Relaxed structures from a DFT study of H at the Σ9 (114)[1-10] symmetric tilt grain boundary in fcc Rh

They can include metastable forms and reference structures, such as a clean host or a free molecule. Learned potentials proposed many of the starting structures, and made any amorphous part.

A slab (HRh216, net moment 4.2 μB), relaxed in r2SCAN with the first 32 atoms held:
217
Lattice="10.7498 0 0 5.3749 11.4019 0 0 0 37.09" pbc="T T F"
Rh 3.36 7.096 17.914
Rh 6.048 7.096 17.914
Rh 8.735 7.096 17.914
Rh 11.423 7.096 17.914
Rh 2.017 0.627 18.522
Rh 4.704 0.627 18.522
Rh 7.391 0.627 18.522
Rh 10.079 0.627 18.522
Rh 4.704 5.004 19.015
Rh 7.391 5.004 19.015
Rh 10.079 5.004 19.015
Rh 12.767 5.004 19.015
Rh 4.704 8.548 19.587
Rh 7.391 8.548 19.587
Rh 10.079 8.548 19.587
Rh 12.767 8.548 19.587
Rh 3.36 2.859 19.709
Rh 6.048 2.859 19.709
Rh 8.735 2.859 19.709
Rh 11.423 2.859 19.709
Rh 6.048 10.693 20.263
Rh 8.735 10.693 20.263
Rh 11.423 10.693 20.263
Rh 14.11 10.693 20.263
Rh 3.36 6.315 20.772
Rh 6.048 6.315 20.772
Rh 8.735 6.315 20.772
Rh 11.423 6.315 20.772
Rh 2.017 1.376 21.355
Rh 4.704 1.376 21.355
Rh 7.391 1.376 21.355
Rh 10.079 1.376 21.355
Rh 3.361 5.946 6.497
Rh 6.048 5.946 6.497
Rh 8.736 5.946 6.497
Rh 11.423 5.946 6.497
Rh 3.36 3.239 7.383
Rh 6.048 3.239 7.383
Rh 8.735 3.239 7.383
Rh 11.423 3.239 7.383
Rh 4.704 7.884 7.695
Rh 7.391 7.884 7.695
Rh 10.079 7.884 7.695
Rh 12.766 7.884 7.695
Rh 2.016 0.885 7.955
Rh 4.704 0.885 7.955
Rh 7.391 0.885 7.955
Rh 10.079 0.885 7.955
Rh 4.705 5.326 8.581
Rh 7.392 5.326 8.581
Rh 10.08 5.326 8.581
Rh 12.767 5.326 8.581
Rh 6.048 9.922 8.885
Rh 8.736 9.922 8.885
Rh 11.423 9.922 8.885
Rh 14.111 9.922 8.885
Rh 2.017 2.854 9.573
Rh 4.705 2.854 9.573
Rh 7.392 2.854 9.573
Rh 10.079 2.854 9.573
Rh 6.048 7.318 9.897
Rh 8.736 7.318 9.897
Rh 11.423 7.318 9.897
Rh 14.111 7.318 9.897
Rh 2.017 0.31 10.415
Rh 4.705 0.31 10.415
Rh 7.392 0.31 10.415
Rh 10.079 0.31 10.415
Rh 3.361 4.776 10.81
Rh 6.048 4.776 10.81
Rh 8.736 4.776 10.81
Rh 11.423 4.776 10.81
Rh 4.705 9.211 11.216
Rh 7.392 9.211 11.216
Rh 10.08 9.211 11.216
Rh 12.767 9.211 11.216
Rh 3.361 2.223 11.752
Rh 6.048 2.223 11.752
Rh 8.736 2.223 11.752
Rh 11.423 2.223 11.752
Rh 4.704 6.691 12.119
Rh 7.392 6.691 12.119
Rh 10.079 6.691 12.119
Rh 12.767 6.691 12.119
Rh 6.048 11.081 12.632
Rh 8.736 11.081 12.632
Rh 11.423 11.08 12.632
Rh 14.11 11.081 12.632
Rh 2.017 4.149 13.04
Rh 4.705 4.149 13.04
Rh 7.392 4.149 13.04
Rh 10.079 4.149 13.04
Rh 6.048 8.592 13.503
Rh 8.736 8.592 13.503
Rh 11.423 8.592 13.503
Rh 14.111 8.592 13.503
Rh 2.017 1.558 13.975
Rh 4.704 1.558 13.975
Rh 7.392 1.558 13.975
Rh 10.079 1.558 13.975
Rh 3.36 6.081 14.351
Rh 6.047 6.081 14.351
Rh 8.735 6.081 14.351
Rh 11.422 6.081 14.351
Rh 7.392 10.46 14.943
Rh 10.08 10.46 14.944
Rh 12.767 10.46 14.943
Rh 15.455 10.46 14.944
Rh 3.361 3.476 15.217
Rh 6.048 3.476 15.217
Rh 8.736 3.476 15.217
Rh 11.423 3.476 15.217
Rh 4.704 7.989 15.782
Rh 7.391 7.989 15.782
Rh 10.079 7.989 15.782
Rh 12.766 7.989 15.782
Rh 0.673 0.943 16.234
Rh 3.361 0.943 16.233
Rh 6.048 0.943 16.233
Rh 8.735 0.943 16.234
Rh 4.704 5.368 16.478
Rh 7.391 5.369 16.478
Rh 10.079 5.368 16.478
Rh 12.766 5.369 16.478
Rh 2.017 2.935 17.415
Rh 4.705 2.934 17.415
Rh 7.392 2.935 17.415
Rh 10.079 2.934 17.415
Rh 6.047 9.837 17.382
Rh 8.735 9.837 17.382
Rh 11.422 9.837 17.381
Rh 14.109 9.837 17.382
Rh 2.016 4.139 21.916
Rh 4.703 4.139 21.92
Rh 7.391 4.138 21.911
Rh 10.079 4.139 21.921
Rh 6.047 8.629 21.876
Rh 8.736 8.629 21.876
Rh 11.423 8.629 21.876
Rh 14.11 8.629 21.876
Rh 6.047 11.061 22.808
Rh 8.735 11.061 22.808
Rh 11.423 11.061 22.809
Rh 14.109 11.061 22.809
Rh 4.703 6.649 23.067
Rh 7.391 6.648 23.069
Rh 10.079 6.649 23.067
Rh 12.766 6.648 23.069
Rh 3.361 2.279 23.473
Rh 6.048 2.279 23.473
Rh 8.735 2.279 23.473
Rh 11.422 2.279 23.473
Rh 4.703 9.17 24.078
Rh 7.391 9.171 24.077
Rh 10.079 9.17 24.078
Rh 12.766 9.171 24.078
Rh 3.361 4.753 24.35
Rh 11.423 4.753 24.35
Rh 6.048 4.752 24.351
Rh 8.735 4.752 24.351
Rh 2.016 0.361 24.932
Rh 4.705 0.362 24.935
Rh 7.391 0.361 24.936
Rh 10.078 0.361 24.935
Rh 6.05 7.268 25.334
Rh 8.732 7.268 25.334
Rh 11.423 7.272 25.345
Rh 14.11 7.272 25.345
Rh 2.016 2.873 25.752
Rh 4.705 2.874 25.752
Rh 7.391 2.873 25.753
Rh 10.078 2.874 25.752
Rh 6.046 9.841 26.274
Rh 8.736 9.841 26.274
Rh 11.422 9.841 26.279
Rh 14.11 9.841 26.279
Rh 4.704 5.376 26.631
Rh 7.391 5.375 26.629
Rh 10.078 5.376 26.631
Rh 12.766 5.375 26.624
Rh 0.675 0.962 27.143
Rh 3.358 0.962 27.143
Rh 6.048 0.957 27.15
Rh 8.735 0.957 27.15
Rh 4.704 7.886 27.573
Rh 7.39 7.888 27.569
Rh 10.077 7.885 27.573
Rh 12.765 7.888 27.575
Rh 3.36 3.463 27.983
Rh 6.047 3.465 27.983
Rh 8.735 3.465 27.983
Rh 11.422 3.463 27.983
Rh 7.392 10.46 28.474
Rh 10.077 10.462 28.476
Rh 12.767 10.463 28.481
Rh 15.457 10.462 28.476
Rh 3.362 6.026 28.916
Rh 6.048 6.039 28.926
Rh 8.735 6.039 28.926
Rh 11.421 6.026 28.916
Rh 2.017 1.622 29.424
Rh 4.706 1.622 29.428
Rh 7.392 1.63 29.428
Rh 10.078 1.622 29.428
Rh 6.051 8.569 29.727
Rh 8.733 8.569 29.726
Rh 11.42 8.564 29.751
Rh 14.113 8.565 29.75
Rh 2.017 4.137 30.102
Rh 4.705 4.139 30.102
Rh 7.391 4.142 30.103
Rh 10.078 4.139 30.102
Rh 6.049 11.108 30.59
Rh 8.734 11.108 30.59
Rh 11.415 11.127 30.593
Rh 14.118 11.127 30.593
H 12.767 8.233 30.816

A slab (HRh216, net moment 4.1 μB), relaxed in r2SCAN with the first 32 atoms held:
217
Lattice="10.7498 0 0 5.3749 11.4019 0 0 0 37.09" pbc="T T F"
Rh 3.36 7.096 17.914
Rh 6.048 7.096 17.914
Rh 8.735 7.096 17.914
Rh 11.423 7.096 17.914
Rh 2.017 0.627 18.522
Rh 4.704 0.627 18.522
Rh 7.391 0.627 18.522
Rh 10.079 0.627 18.522
Rh 4.704 5.004 19.015
Rh 7.391 5.004 19.015
Rh 10.079 5.004 19.015
Rh 12.767 5.004 19.015
Rh 4.704 8.548 19.587
Rh 7.391 8.548 19.587
Rh 10.079 8.548 19.587
Rh 12.767 8.548 19.587
Rh 3.36 2.859 19.709
Rh 6.048 2.859 19.709
Rh 8.735 2.859 19.709
Rh 11.423 2.859 19.709
Rh 6.048 10.693 20.263
Rh 8.735 10.693 20.263
Rh 11.423 10.693 20.263
Rh 14.11 10.693 20.263
Rh 3.36 6.315 20.772
Rh 6.048 6.315 20.772
Rh 8.735 6.315 20.772
Rh 11.423 6.315 20.772
Rh 2.017 1.376 21.355
Rh 4.704 1.376 21.355
Rh 7.391 1.376 21.355
Rh 10.079 1.376 21.355
Rh 3.366 5.928 6.498
Rh 6.048 5.929 6.499
Rh 8.731 5.929 6.498
Rh 11.423 5.89 6.49
H 11.421 9.074 7.302
Rh 3.36 3.24 7.381
Rh 6.048 3.237 7.382
Rh 8.735 3.24 7.381
Rh 11.422 3.237 7.38
Rh 10.055 7.871 7.648
Rh 12.79 7.871 7.648
Rh 4.707 7.878 7.692
Rh 7.388 7.878 7.692
Rh 2.015 0.888 7.953
Rh 4.699 0.899 7.951
Rh 7.394 0.899 7.951
Rh 10.078 0.888 7.953
Rh 4.705 5.325 8.588
Rh 7.392 5.326 8.588
Rh 10.081 5.322 8.587
Rh 12.766 5.322 8.587
Rh 6.048 9.922 8.884
Rh 8.722 9.915 8.901
Rh 14.124 9.915 8.901
Rh 11.423 9.976 8.857
Rh 2.017 2.852 9.575
Rh 4.703 2.857 9.574
Rh 7.393 2.857 9.574
Rh 10.079 2.852 9.575
Rh 6.048 7.317 9.898
Rh 8.738 7.317 9.895
Rh 11.423 7.314 9.887
Rh 14.108 7.317 9.895
Rh 2.017 0.31 10.413
Rh 4.704 0.309 10.413
Rh 7.392 0.309 10.413
Rh 10.079 0.31 10.413
Rh 3.361 4.775 10.814
Rh 6.048 4.776 10.814
Rh 8.736 4.775 10.814
Rh 11.423 4.774 10.812
Rh 4.703 9.209 11.216
Rh 7.394 9.209 11.216
Rh 10.081 9.209 11.212
Rh 12.766 9.209 11.212
Rh 3.36 2.222 11.754
Rh 6.048 2.223 11.752
Rh 8.736 2.222 11.754
Rh 11.423 2.223 11.754
Rh 4.704 6.69 12.121
Rh 7.392 6.69 12.121
Rh 10.08 6.695 12.115
Rh 12.766 6.695 12.114
Rh 6.048 11.08 12.632
Rh 8.736 11.08 12.632
Rh 11.423 11.079 12.63
Rh 14.11 11.08 12.632
Rh 4.705 4.148 13.042
Rh 7.392 4.147 13.042
Rh 2.017 4.151 13.042
Rh 10.08 4.151 13.042
Rh 6.048 8.593 13.501
Rh 8.734 8.592 13.506
Rh 11.423 8.593 13.502
Rh 14.112 8.592 13.506
Rh 2.017 1.558 13.975
Rh 4.704 1.557 13.975
Rh 7.392 1.557 13.975
Rh 10.079 1.558 13.975
Rh 6.048 6.081 14.349
Rh 11.422 6.082 14.349
Rh 3.359 6.08 14.35
Rh 8.737 6.08 14.35
Rh 7.392 10.46 14.943
Rh 10.08 10.46 14.943
Rh 12.767 10.46 14.943
Rh 15.455 10.46 14.943
Rh 3.36 3.476 15.218
Rh 6.048 3.476 15.218
Rh 8.736 3.476 15.218
Rh 11.423 3.476 15.217
Rh 4.703 7.988 15.781
Rh 7.392 7.988 15.781
Rh 10.08 7.989 15.783
Rh 12.765 7.989 15.783
Rh 0.673 0.943 16.234
Rh 3.361 0.943 16.233
Rh 6.048 0.943 16.233
Rh 8.736 0.943 16.234
Rh 4.703 5.369 16.478
Rh 7.392 5.369 16.478
Rh 10.079 5.369 16.478
Rh 12.766 5.369 16.478
Rh 2.017 2.935 17.415
Rh 4.705 2.934 17.415
Rh 7.392 2.934 17.415
Rh 10.079 2.935 17.415
Rh 6.047 9.836 17.382
Rh 8.735 9.837 17.383
Rh 11.422 9.838 17.381
Rh 14.11 9.837 17.383
Rh 2.016 4.139 21.918
Rh 4.703 4.139 21.918
Rh 7.391 4.139 21.918
Rh 10.078 4.139 21.918
Rh 6.048 8.629 21.876
Rh 8.735 8.629 21.876
Rh 11.423 8.629 21.876
Rh 14.11 8.629 21.876
Rh 6.047 11.062 22.809
Rh 8.735 11.061 22.809
Rh 11.422 11.061 22.809
Rh 14.109 11.062 22.809
Rh 4.704 6.648 23.067
Rh 7.391 6.648 23.067
Rh 10.079 6.648 23.067
Rh 12.766 6.648 23.067
Rh 3.36 2.279 23.474
Rh 6.047 2.279 23.474
Rh 8.735 2.279 23.474
Rh 11.422 2.279 23.474
Rh 4.704 9.17 24.077
Rh 7.391 9.17 24.077
Rh 10.079 9.17 24.077
Rh 12.766 9.17 24.077
Rh 3.361 4.753 24.351
Rh 6.048 4.753 24.351
Rh 8.736 4.753 24.351
Rh 11.423 4.753 24.351
Rh 2.016 0.363 24.935
Rh 4.704 0.363 24.935
Rh 7.391 0.363 24.935
Rh 10.079 0.363 24.935
Rh 6.048 7.27 25.341
Rh 8.735 7.27 25.341
Rh 11.422 7.27 25.341
Rh 14.11 7.27 25.341
Rh 2.016 2.875 25.753
Rh 4.704 2.875 25.753
Rh 7.391 2.875 25.753
Rh 10.079 2.875 25.753
Rh 6.047 9.843 26.273
Rh 8.735 9.843 26.273
Rh 11.422 9.843 26.273
Rh 14.11 9.843 26.273
Rh 4.704 5.375 26.63
Rh 7.391 5.375 26.63
Rh 10.078 5.375 26.63
Rh 12.766 5.375 26.63
Rh 0.673 0.959 27.149
Rh 3.36 0.959 27.149
Rh 6.048 0.959 27.149
Rh 8.735 0.959 27.149
Rh 4.703 7.888 27.569
Rh 7.39 7.888 27.569
Rh 10.078 7.888 27.569
Rh 12.765 7.888 27.569
Rh 3.36 3.464 27.985
Rh 6.047 3.464 27.985
Rh 8.735 3.464 27.985
Rh 11.422 3.464 27.985
Rh 7.392 10.46 28.475
Rh 10.079 10.46 28.475
Rh 12.767 10.46 28.475
Rh 15.454 10.46 28.475
Rh 3.36 6.038 28.926
Rh 6.048 6.038 28.926
Rh 8.735 6.038 28.926
Rh 11.423 6.038 28.926
Rh 2.017 1.624 29.428
Rh 4.705 1.624 29.428
Rh 7.392 1.624 29.428
Rh 10.079 1.624 29.428
Rh 6.048 8.568 29.726
Rh 8.736 8.568 29.726
Rh 11.423 8.568 29.726
Rh 14.11 8.568 29.726
Rh 2.017 4.142 30.103
Rh 4.704 4.142 30.103
Rh 7.391 4.142 30.103
Rh 10.079 4.142 30.103
Rh 6.048 11.108 30.59
Rh 8.735 11.108 30.59
Rh 11.423 11.108 30.59
Rh 14.11 11.108 30.59

A slab (HRh216, net moment 4.3 μB), relaxed in r2SCAN with the first 32 atoms held:
217
Lattice="10.7498 0 0 5.3749 11.4019 0 0 0 37.09" pbc="T T F"
Rh 3.36 7.096 17.914
Rh 6.048 7.096 17.914
Rh 8.735 7.096 17.914
Rh 11.423 7.096 17.914
Rh 2.017 0.627 18.522
Rh 4.704 0.627 18.522
Rh 7.391 0.627 18.522
Rh 10.079 0.627 18.522
Rh 4.704 5.004 19.015
Rh 7.391 5.004 19.015
Rh 10.079 5.004 19.015
Rh 12.767 5.004 19.015
Rh 4.704 8.548 19.587
Rh 7.391 8.548 19.587
Rh 10.079 8.548 19.587
Rh 12.767 8.548 19.587
Rh 3.36 2.859 19.709
Rh 6.048 2.859 19.709
Rh 8.735 2.859 19.709
Rh 11.423 2.859 19.709
Rh 6.048 10.693 20.263
Rh 8.735 10.693 20.263
Rh 11.423 10.693 20.263
Rh 14.11 10.693 20.263
Rh 3.36 6.315 20.772
Rh 6.048 6.315 20.772
Rh 8.735 6.315 20.772
Rh 11.423 6.315 20.772
Rh 2.017 1.376 21.355
Rh 4.704 1.376 21.355
Rh 7.391 1.376 21.355
Rh 10.079 1.376 21.355
Rh 3.364 5.976 6.496
Rh 6.048 5.961 6.499
Rh 8.735 5.961 6.499
Rh 11.419 5.976 6.496
H 2.017 2.313 6.63
Rh 6.051 3.24 7.385
Rh 8.731 3.241 7.384
Rh 3.378 3.262 7.356
Rh 11.404 3.262 7.356
Rh 4.705 7.893 7.698
Rh 7.391 7.895 7.698
Rh 10.077 7.894 7.698
Rh 12.766 7.901 7.698
Rh 2.018 0.846 7.937
Rh 4.723 0.865 7.964
Rh 7.393 0.886 7.96
Rh 10.062 0.865 7.964
Rh 4.703 5.324 8.575
Rh 7.392 5.328 8.579
Rh 10.081 5.324 8.575
Rh 12.766 5.333 8.575
Rh 6.05 9.94 8.882
Rh 8.733 9.94 8.882
Rh 11.422 9.929 8.89
Rh 14.111 9.929 8.89
Rh 2.017 2.848 9.56
Rh 4.705 2.849 9.571
Rh 10.078 2.849 9.571
Rh 7.391 2.857 9.576
Rh 6.05 7.327 9.898
Rh 8.734 7.327 9.898
Rh 11.422 7.32 9.897
Rh 14.111 7.32 9.897
Rh 2.016 0.313 10.43
Rh 4.704 0.315 10.424
Rh 7.391 0.314 10.422
Rh 10.079 0.315 10.424
Rh 3.359 4.774 10.803
Rh 6.046 4.778 10.806
Rh 8.737 4.778 10.806
Rh 11.424 4.774 10.803
Rh 4.703 9.213 11.218
Rh 7.392 9.214 11.219
Rh 10.08 9.213 11.218
Rh 12.767 9.213 11.218
Rh 3.357 2.227 11.749
Rh 11.425 2.227 11.749
Rh 6.048 2.226 11.757
Rh 8.735 2.226 11.757
Rh 4.703 6.691 12.116
Rh 7.391 6.691 12.117
Rh 10.08 6.691 12.116
Rh 12.766 6.69 12.116
Rh 6.046 11.081 12.637
Rh 8.736 11.081 12.637
Rh 11.423 11.081 12.636
Rh 14.109 11.081 12.636
Rh 2.017 4.152 13.039
Rh 4.703 4.152 13.039
Rh 7.392 4.153 13.039
Rh 10.08 4.152 13.039
Rh 6.047 8.592 13.504
Rh 8.736 8.593 13.504
Rh 11.423 8.593 13.504
Rh 14.11 8.593 13.504
Rh 2.016 1.56 13.974
Rh 4.703 1.561 13.975
Rh 7.391 1.562 13.973
Rh 10.079 1.561 13.975
Rh 3.36 6.082 14.35
Rh 6.047 6.083 14.35
Rh 8.735 6.083 14.35
Rh 11.422 6.082 14.35
Rh 7.392 10.46 14.946
Rh 10.079 10.462 14.943
Rh 12.767 10.461 14.946
Rh 15.455 10.462 14.943
Rh 3.36 3.478 15.216
Rh 6.047 3.478 15.216
Rh 8.736 3.478 15.216
Rh 11.423 3.478 15.216
Rh 4.703 7.99 15.783
Rh 7.391 7.989 15.783
Rh 10.079 7.99 15.783
Rh 12.766 7.989 15.782
Rh 0.673 0.945 16.234
Rh 3.36 0.945 16.234
Rh 6.048 0.944 16.234
Rh 8.735 0.944 16.234
Rh 4.704 5.37 16.478
Rh 7.391 5.369 16.478
Rh 10.078 5.37 16.478
Rh 12.766 5.37 16.478
Rh 2.017 2.935 17.414
Rh 4.704 2.935 17.414
Rh 7.392 2.935 17.414
Rh 10.079 2.935 17.414
Rh 6.047 9.838 17.382
Rh 8.735 9.838 17.382
Rh 11.422 9.838 17.383
Rh 14.109 9.838 17.383
Rh 2.016 4.139 21.918
Rh 4.703 4.139 21.917
Rh 7.391 4.139 21.918
Rh 10.078 4.139 21.917
Rh 6.048 8.629 21.876
Rh 8.735 8.629 21.876
Rh 11.423 8.629 21.876
Rh 14.11 8.629 21.876
Rh 6.047 11.062 22.809
Rh 8.735 11.062 22.809
Rh 11.422 11.062 22.809
Rh 14.109 11.062 22.809
Rh 4.704 6.648 23.067
Rh 7.391 6.648 23.067
Rh 10.079 6.648 23.067
Rh 12.766 6.648 23.067
Rh 3.36 2.279 23.474
Rh 6.048 2.279 23.474
Rh 8.735 2.279 23.473
Rh 11.422 2.279 23.474
Rh 4.704 9.17 24.077
Rh 7.391 9.17 24.077
Rh 10.079 9.17 24.077
Rh 12.766 9.17 24.077
Rh 3.361 4.753 24.35
Rh 6.048 4.753 24.35
Rh 8.736 4.753 24.35
Rh 11.423 4.753 24.35
Rh 2.016 0.363 24.935
Rh 4.704 0.363 24.935
Rh 7.391 0.363 24.935
Rh 10.079 0.363 24.935
Rh 6.048 7.27 25.341
Rh 8.735 7.27 25.341
Rh 11.422 7.27 25.341
Rh 14.11 7.27 25.341
Rh 2.016 2.875 25.753
Rh 4.704 2.875 25.753
Rh 7.391 2.875 25.753
Rh 10.079 2.875 25.753
Rh 6.048 9.843 26.273
Rh 8.735 9.843 26.273
Rh 11.422 9.843 26.273
Rh 14.11 9.843 26.273
Rh 4.704 5.375 26.63
Rh 7.391 5.375 26.63
Rh 10.078 5.375 26.63
Rh 12.766 5.375 26.63
Rh 0.673 0.959 27.148
Rh 3.36 0.959 27.148
Rh 6.048 0.959 27.148
Rh 8.735 0.959 27.148
Rh 4.703 7.888 27.569
Rh 7.39 7.888 27.569
Rh 10.078 7.888 27.569
Rh 12.765 7.888 27.569
Rh 3.36 3.464 27.985
Rh 6.047 3.464 27.985
Rh 8.735 3.464 27.985
Rh 11.422 3.464 27.985
Rh 7.392 10.46 28.475
Rh 10.079 10.46 28.475
Rh 12.767 10.46 28.475
Rh 15.454 10.46 28.475
Rh 3.36 6.038 28.926
Rh 6.048 6.038 28.926
Rh 8.735 6.038 28.926
Rh 11.423 6.038 28.926
Rh 2.017 1.624 29.428
Rh 4.705 1.624 29.428
Rh 7.392 1.624 29.428
Rh 10.08 1.624 29.428
Rh 6.048 8.568 29.725
Rh 8.736 8.568 29.725
Rh 11.423 8.568 29.725
Rh 14.11 8.568 29.725
Rh 2.017 4.142 30.103
Rh 4.704 4.142 30.103
Rh 7.391 4.142 30.103
Rh 10.079 4.142 30.103
Rh 6.048 11.108 30.59
Rh 8.735 11.108 30.59
Rh 11.423 11.108 30.59
Rh 14.11 11.108 30.59
